Relaxed structures from a DFT study of SiH2F2 adsorbed on Si-terminated IrSi(011) (axes b < a < c)

They can include metastable forms and reference structures, such as a clean host or a free molecule. Learned potentials proposed many of the starting structures, and made any amorphous part.

A slab (F2H2Ir48Si49), relaxed in rev-vdW-DF2 with the first 48 atoms held:
101
Lattice="13.176 0 0 -5.5698 11.9409 0 0 0 25" pbc="T T F"
Si 6.923 2.416 6
Si -0.296 2.818 6
Si 2.237 5.401 6
Si 8.194 5.803 6
Si -2.449 8.386 6
Si 3.507 8.788 6
Si 6.04 11.371 6
Si -1.179 11.774 6
Ir 0.398 0.6 6.788
Ir 4.62 2.107 6.788
Ir 8.888 3.585 6.788
Ir -0.066 5.092 6.788
Ir 4.201 6.571 6.788
Ir 8.423 8.078 6.788
Ir -0.485 9.556 6.788
Ir 3.737 11.063 6.788
Ir 6.696 0.194 7.05
Ir 10.963 1.672 7.05
Ir 2.009 3.179 7.05
Ir 6.277 4.657 7.05
Ir -2.677 6.164 7.05
Ir 1.59 7.643 7.05
Ir 5.812 9.15 7.05
Ir -3.096 10.628 7.05
Si 2.703 0.961 7.837
Si 8.66 1.364 7.837
Si 11.193 3.947 7.837
Si 3.973 4.349 7.837
Si 6.506 6.932 7.837
Si -0.713 7.334 7.837
Si 1.82 9.917 7.837
Si 7.777 10.319 7.837
Si 12.434 0.724 8.916
Si 5.215 1.126 8.916
Si 7.747 3.709 8.916
Si 0.528 4.111 8.916
Si 3.061 6.694 8.916
Si 9.018 7.096 8.916
Si -1.625 9.68 8.916
Si 4.331 10.082 8.916
Ir 10.131 0.415 9.704
Ir 1.222 1.894 9.704
Ir 5.444 3.401 9.704
Ir 9.712 4.879 9.704
Ir 0.758 6.386 9.704
Ir 5.025 7.864 9.704
Ir -3.929 9.371 9.704
Ir 0.339 10.849 9.704
Ir 3.313 0.003 9.921
Ir 7.525 1.502 9.915
Ir -1.373 2.976 9.914
Ir 2.857 4.503 9.946
Ir 7.112 5.962 9.906
Ir -1.848 7.475 9.911
Ir 2.426 8.949 9.907
Ir 6.644 10.461 9.914
Si 9.509 2.651 10.74
Si -1.17 5.256 10.736
Si 7.322 8.24 10.734
Si 0.133 8.631 10.733
Si 2.63 11.227 10.746
Si -4.551 11.612 10.743
Si 3.503 2.276 10.767
Si 4.809 5.658 10.768
Si 0.133 2.145 11.881
Si 6.141 2.482 11.865
Si 8.588 5.119 11.869
Si 1.485 5.478 11.867
Si 3.905 8.081 11.885
Si -3.223 8.476 11.881
Si -0.764 11.101 11.882
Si 5.26 11.457 11.878
Ir 6.248 4.863 12.547
Ir 6.857 0.285 12.605
Ir 10.984 1.858 12.589
Ir 2.163 3.275 12.636
Ir -2.525 6.25 12.574
Ir 1.615 7.81 12.581
Ir 5.961 9.224 12.572
Ir -3.072 10.814 12.595
Ir 4.2 1.341 12.831
Ir 8.364 2.884 12.791
Ir -0.476 4.335 12.796
Ir 8.013 7.312 12.795
Ir -0.991 8.851 12.798
Ir 3.327 10.296 12.798
Ir 7.493 11.836 12.8
Ir 3.627 5.834 13.206
Si 9.111 0.642 13.415
Si 1.861 1.054 13.444
Si 10.35 4.044 13.407
Si -0.281 6.613 13.39
Si 5.716 7.028 13.426
Si 8.217 9.601 13.398
Si 0.987 10.011 13.41
Si 4.47 3.587 13.454
H 2.645 5.158 14.333
Si 3.194 6.95 15.268
H 3.525 8.4 15.345
F 1.698 6.795 15.872
F 4.106 6.245 16.401

A slab (F2H2Ir48Si49), relaxed in rev-vdW-DF2 with the first 48 atoms held:
101
Lattice="13.176 0 0 -5.5698 11.9409 0 0 0 25" pbc="T T F"
Si 6.923 2.416 6
Si -0.296 2.818 6
Si 2.237 5.401 6
Si 8.194 5.803 6
Si -2.449 8.386 6
Si 3.507 8.788 6
Si 6.04 11.371 6
Si -1.179 11.774 6
Ir 0.398 0.6 6.788
Ir 4.62 2.107 6.788
Ir 8.888 3.585 6.788
Ir -0.066 5.092 6.788
Ir 4.201 6.571 6.788
Ir 8.423 8.078 6.788
Ir -0.485 9.556 6.788
Ir 3.737 11.063 6.788
Ir 6.696 0.194 7.05
Ir 10.963 1.672 7.05
Ir 2.009 3.179 7.05
Ir 6.277 4.657 7.05
Ir -2.677 6.164 7.05
Ir 1.59 7.643 7.05
Ir 5.812 9.15 7.05
Ir -3.096 10.628 7.05
Si 2.703 0.961 7.837
Si 8.66 1.364 7.837
Si 11.193 3.947 7.837
Si 3.973 4.349 7.837
Si 6.506 6.932 7.837
Si -0.713 7.334 7.837
Si 1.82 9.917 7.837
Si 7.777 10.319 7.837
Si 12.434 0.724 8.916
Si 5.215 1.126 8.916
Si 7.747 3.709 8.916
Si 0.528 4.111 8.916
Si 3.061 6.694 8.916
Si 9.018 7.096 8.916
Si -1.625 9.68 8.916
Si 4.331 10.082 8.916
Ir 10.131 0.415 9.704
Ir 1.222 1.894 9.704
Ir 5.444 3.401 9.704
Ir 9.712 4.879 9.704
Ir 0.758 6.386 9.704
Ir 5.025 7.864 9.704
Ir -3.929 9.371 9.704
Ir 0.339 10.849 9.704
Ir 7.544 1.518 9.947
Ir -1.377 2.978 9.907
Ir 2.839 4.49 9.911
Ir 7.113 5.964 9.907
Ir -1.845 7.477 9.914
Ir 2.43 8.96 9.921
Ir 6.642 10.458 9.915
Ir -2.256 11.933 9.915
Si 3.517 2.272 10.738
Si -1.167 5.255 10.735
Si 4.82 5.646 10.734
Si 7.317 8.242 10.747
Si 0.137 8.627 10.744
Si -4.55 11.607 10.741
Si 9.497 2.673 10.769
Si 2.619 11.233 10.769
Si 0.102 2.14 11.87
Si 6.173 2.497 11.866
Si 8.595 5.1 11.886
Si 1.467 5.496 11.882
Si 3.926 8.12 11.883
Si -3.225 8.477 11.879
Si -0.745 11.107 11.882
Si 5.261 11.442 11.864
Ir 10.939 1.883 12.548
Ir 6.853 0.295 12.646
Ir 2.166 3.27 12.578
Ir 6.306 4.83 12.582
Ir -2.525 6.244 12.573
Ir 1.618 7.834 12.597
Ir 5.978 9.245 12.608
Ir -3.071 10.82 12.591
Ir 4.214 1.356 12.799
Ir -0.472 4.332 12.798
Ir 3.7 5.871 12.801
Ir 8.018 7.316 12.799
Ir -0.993 8.857 12.802
Ir 3.321 10.3 12.832
Ir 7.484 11.845 12.792
Ir 8.316 2.851 13.204
Si 1.863 1.064 13.409
Si 4.41 3.634 13.392
Si 10.406 4.048 13.425
Si -0.269 6.622 13.4
Si 5.678 7.031 13.412
Si 8.232 9.604 13.416
Si 0.981 10.015 13.446
Si 9.164 0.605 13.456
H 7.328 2.169 14.322
Si 7.875 3.959 15.267
H 8.214 5.406 15.356
F 6.376 3.807 15.865
F 8.778 3.245 16.402

A slab (F2H2Ir48Si49), relaxed in rev-vdW-DF2 with the first 48 atoms held:
101
Lattice="13.176 0 0 -5.5698 11.9409 0 0 0 25" pbc="T T F"
Si 6.923 2.416 6
Si -0.296 2.818 6
Si 2.237 5.401 6
Si 8.194 5.803 6
Si -2.449 8.386 6
Si 3.507 8.788 6
Si 6.04 11.371 6
Si -1.179 11.774 6
Ir 0.398 0.6 6.788
Ir 4.62 2.107 6.788
Ir 8.888 3.585 6.788
Ir -0.066 5.092 6.788
Ir 4.201 6.571 6.788
Ir 8.423 8.078 6.788
Ir -0.485 9.556 6.788
Ir 3.737 11.063 6.788
Ir 6.696 0.194 7.05
Ir 10.963 1.672 7.05
Ir 2.009 3.179 7.05
Ir 6.277 4.657 7.05
Ir -2.677 6.164 7.05
Ir 1.59 7.643 7.05
Ir 5.812 9.15 7.05
Ir -3.096 10.628 7.05
Si 2.703 0.961 7.837
Si 8.66 1.364 7.837
Si 11.193 3.947 7.837
Si 3.973 4.349 7.837
Si 6.506 6.932 7.837
Si -0.713 7.334 7.837
Si 1.82 9.917 7.837
Si 7.777 10.319 7.837
Si 12.434 0.724 8.916
Si 5.215 1.126 8.916
Si 7.747 3.709 8.916
Si 0.528 4.111 8.916
Si 3.061 6.694 8.916
Si 9.018 7.096 8.916
Si -1.625 9.68 8.916
Si 4.331 10.082 8.916
Ir 10.131 0.415 9.704
Ir 1.222 1.894 9.704
Ir 5.444 3.401 9.704
Ir 9.712 4.879 9.704
Ir 0.758 6.386 9.704
Ir 5.025 7.864 9.704
Ir -3.929 9.371 9.704
Ir 0.339 10.849 9.704
Ir 7.525 1.505 9.91
Ir -1.375 2.979 9.908
Ir 2.839 4.491 9.912
Ir 7.114 5.963 9.912
Ir -1.847 7.475 9.912
Ir 2.427 8.948 9.912
Ir 6.641 10.457 9.909
Ir -2.262 11.934 9.915
Si 3.516 2.274 10.747
Si 9.505 2.657 10.743
Si 4.821 5.64 10.749
Si 7.32 8.244 10.745
Si 2.633 11.228 10.746
Si -1.171 5.259 10.75
Si 0.134 8.624 10.751
Si -4.562 11.61 10.765
Si 0.128 2.166 11.883
Si 6.158 2.523 11.881
Si 8.619 5.151 11.883
Si 1.47 5.51 11.883
Si 3.93 8.136 11.882
Si -3.213 8.492 11.881
Si -0.76 11.119 11.883
Si 5.284 11.475 11.88
Ir 6.866 0.307 12.593
Ir 10.995 1.878 12.581
Ir 2.182 3.297 12.596
Ir 6.313 4.86 12.598
Ir -2.506 6.279 12.601
Ir 1.626 7.846 12.601
Ir 5.986 9.266 12.595
Ir -3.063 10.831 12.611
Ir 4.222 1.371 12.811
Ir 8.391 2.908 12.812
Ir -0.467 4.354 12.815
Ir 3.707 5.894 12.815
Ir 8.02 7.337 12.81
Ir -0.98 8.878 12.817
Ir 3.338 10.327 12.812
Ir 7.512 11.871 12.854
Si 9.115 0.671 13.4
Si 1.899 1.089 13.418
Si 4.434 3.655 13.416
Si 10.373 4.064 13.42
Si -0.254 6.638 13.419
Si 5.686 7.052 13.42
Si 8.241 9.614 13.412
Si 1.001 10.038 13.419
H 6.824 11.881 15.218
F 10.148 0.506 16.21
F 12.126 2.174 16.347
Si 11.742 0.623 16.374
H 12.098 0.078 17.704

A slab (F2H2Ir48Si49), relaxed in rev-vdW-DF2 with the first 48 atoms held:
101
Lattice="13.176 0 0 -5.5698 11.9409 0 0 0 25" pbc="T T F"
Si 6.923 2.416 6
Si -0.296 2.818 6
Si 2.237 5.401 6
Si 8.194 5.803 6
Si -2.449 8.386 6
Si 3.507 8.788 6
Si 6.04 11.371 6
Si -1.179 11.774 6
Ir 0.398 0.6 6.788
Ir 4.62 2.107 6.788
Ir 8.888 3.585 6.788
Ir -0.066 5.092 6.788
Ir 4.201 6.571 6.788
Ir 8.423 8.078 6.788
Ir -0.485 9.556 6.788
Ir 3.737 11.063 6.788
Ir 6.696 0.194 7.05
Ir 10.963 1.672 7.05
Ir 2.009 3.179 7.05
Ir 6.277 4.657 7.05
Ir -2.677 6.164 7.05
Ir 1.59 7.643 7.05
Ir 5.812 9.15 7.05
Ir -3.096 10.628 7.05
Si 2.703 0.961 7.837
Si 8.66 1.364 7.837
Si 11.193 3.947 7.837
Si 3.973 4.349 7.837
Si 6.506 6.932 7.837
Si -0.713 7.334 7.837
Si 1.82 9.917 7.837
Si 7.777 10.319 7.837
Si 12.434 0.724 8.916
Si 5.215 1.126 8.916
Si 7.747 3.709 8.916
Si 0.528 4.111 8.916
Si 3.061 6.694 8.916
Si 9.018 7.096 8.916
Si -1.625 9.68 8.916
Si 4.331 10.082 8.916
Ir 10.131 0.415 9.704
Ir 1.222 1.894 9.704
Ir 5.444 3.401 9.704
Ir 9.712 4.879 9.704
Ir 0.758 6.386 9.704
Ir 5.025 7.864 9.704
Ir -3.929 9.371 9.704
Ir 0.339 10.849 9.704
Ir 7.525 1.505 9.912
Ir -1.375 2.978 9.913
Ir 2.839 4.49 9.913
Ir 7.114 5.964 9.912
Ir -1.849 7.474 9.911
Ir 2.428 8.949 9.911
Ir 6.642 10.461 9.911
Ir -2.259 11.934 9.912
Si 9.507 2.654 10.75
Si -1.171 5.259 10.75
Si 7.319 8.245 10.748
Si 0.132 8.626 10.744
Si -4.553 11.61 10.749
Si 3.515 2.274 10.751
Si 4.82 5.64 10.75
Si 2.632 11.23 10.751
Si 0.126 2.166 11.884
Si 6.156 2.52 11.884
Si 8.615 5.151 11.883
Si 1.47 5.504 11.883
Si 3.928 8.136 11.882
Si -3.218 8.492 11.882
Si -0.758 11.124 11.882
Si 5.271 11.478 11.883
Ir 6.866 0.309 12.601
Ir 10.996 1.874 12.599
Ir 2.179 3.294 12.601
Ir 6.31 4.859 12.598
Ir -2.507 6.28 12.596
Ir 1.623 7.842 12.591
Ir 5.984 9.266 12.595
Ir -3.063 10.83 12.596
Ir 4.217 1.37 12.816
Ir 8.391 2.908 12.815
Ir -0.469 4.355 12.816
Ir 3.705 5.893 12.819
Ir 8.021 7.341 12.814
Ir -0.981 8.878 12.81
Ir 3.333 10.324 12.817
Ir 7.508 11.863 12.814
Si 9.117 0.668 13.421
Si 1.881 1.081 13.42
Si 4.431 3.653 13.421
Si 10.371 4.067 13.419
Si -0.256 6.64 13.418
Si 5.689 7.051 13.415
Si 8.234 9.625 13.419
Si 0.995 10.035 13.415
H 3.849 8.641 15.612
H 2.55 6.514 15.901
Si 2.826 7.89 16.378
F 1.458 8.732 16.368
F 3.304 7.804 17.903

A slab (F2H2Ir48Si49), relaxed in rev-vdW-DF2 with the first 48 atoms held:
101
Lattice="13.176 0 0 -5.5698 11.9409 0 0 0 25" pbc="T T F"
Si 6.923 2.416 6
Si -0.296 2.818 6
Si 2.237 5.401 6
Si 8.194 5.803 6
Si -2.449 8.386 6
Si 3.507 8.788 6
Si 6.04 11.371 6
Si -1.179 11.774 6
Ir 0.398 0.6 6.788
Ir 4.62 2.107 6.788
Ir 8.888 3.585 6.788
Ir -0.066 5.092 6.788
Ir 4.201 6.571 6.788
Ir 8.423 8.078 6.788
Ir -0.485 9.556 6.788
Ir 3.737 11.063 6.788
Ir 6.696 0.194 7.05
Ir 10.963 1.672 7.05
Ir 2.009 3.179 7.05
Ir 6.277 4.657 7.05
Ir -2.677 6.164 7.05
Ir 1.59 7.643 7.05
Ir 5.812 9.15 7.05
Ir -3.096 10.628 7.05
Si 2.703 0.961 7.837
Si 8.66 1.364 7.837
Si 11.193 3.947 7.837
Si 3.973 4.349 7.837
Si 6.506 6.932 7.837
Si -0.713 7.334 7.837
Si 1.82 9.917 7.837
Si 7.777 10.319 7.837
Si 12.434 0.724 8.916
Si 5.215 1.126 8.916
Si 7.747 3.709 8.916
Si 0.528 4.111 8.916
Si 3.061 6.694 8.916
Si 9.018 7.096 8.916
Si -1.625 9.68 8.916
Si 4.331 10.082 8.916
Ir 10.131 0.415 9.704
Ir 1.222 1.894 9.704
Ir 5.444 3.401 9.704
Ir 9.712 4.879 9.704
Ir 0.758 6.386 9.704
Ir 5.025 7.864 9.704
Ir -3.929 9.371 9.704
Ir 0.339 10.849 9.704
Ir 7.534 1.512 9.921
Ir -1.371 3 9.946
Ir 2.84 4.489 9.907
Ir 7.112 5.962 9.915
Ir -1.847 7.473 9.907
Ir 2.428 8.951 9.914
Ir 6.64 10.462 9.915
Ir -2.259 11.934 9.911
Si 3.522 2.276 10.733
Si 4.818 5.637 10.747
Si 7.314 8.246 10.741
Si 0.128 8.627 10.734
Si 2.633 11.233 10.744
Si -4.556 11.611 10.737
Si 9.514 2.644 10.767
Si -1.15 5.257 10.769
Si 0.093 2.172 11.867
Si 6.141 2.51 11.883
Si 8.587 5.125 11.866
Si 1.429 5.466 11.886
Si 3.917 8.121 11.879
Si -3.234 8.457 11.869
Si -0.769 11.113 11.881
Si 5.251 11.479 11.881
Ir -2.475 6.229 12.548
Ir 6.856 0.298 12.596
Ir 10.986 1.855 12.639
Ir 2.152 3.276 12.579
Ir 6.293 4.846 12.607
Ir 1.597 7.813 12.573
Ir 5.974 9.251 12.591
Ir -3.081 10.806 12.575
Ir 4.197 1.354 12.799
Ir 8.373 2.884 12.832
Ir 3.682 5.878 12.799
Ir 8.012 7.31 12.792
Ir -1.004 8.864 12.796
Ir 3.317 10.304 12.802
Ir 7.494 11.853 12.796
Ir -0.489 4.263 13.209
Si 9.102 0.642 13.445
Si 1.869 1.052 13.389
Si 4.413 3.637 13.411
Si -0.289 6.662 13.426
Si 5.664 7.04 13.416
Si 8.223 9.599 13.408
Si 0.985 10.017 13.4
Si 10.295 4.078 13.455
H -0.677 3.091 14.339
Si 0.711 4.341 15.267
H 1.88 5.261 15.343
F 1.218 2.924 15.871
F -0.314 4.861 16.404
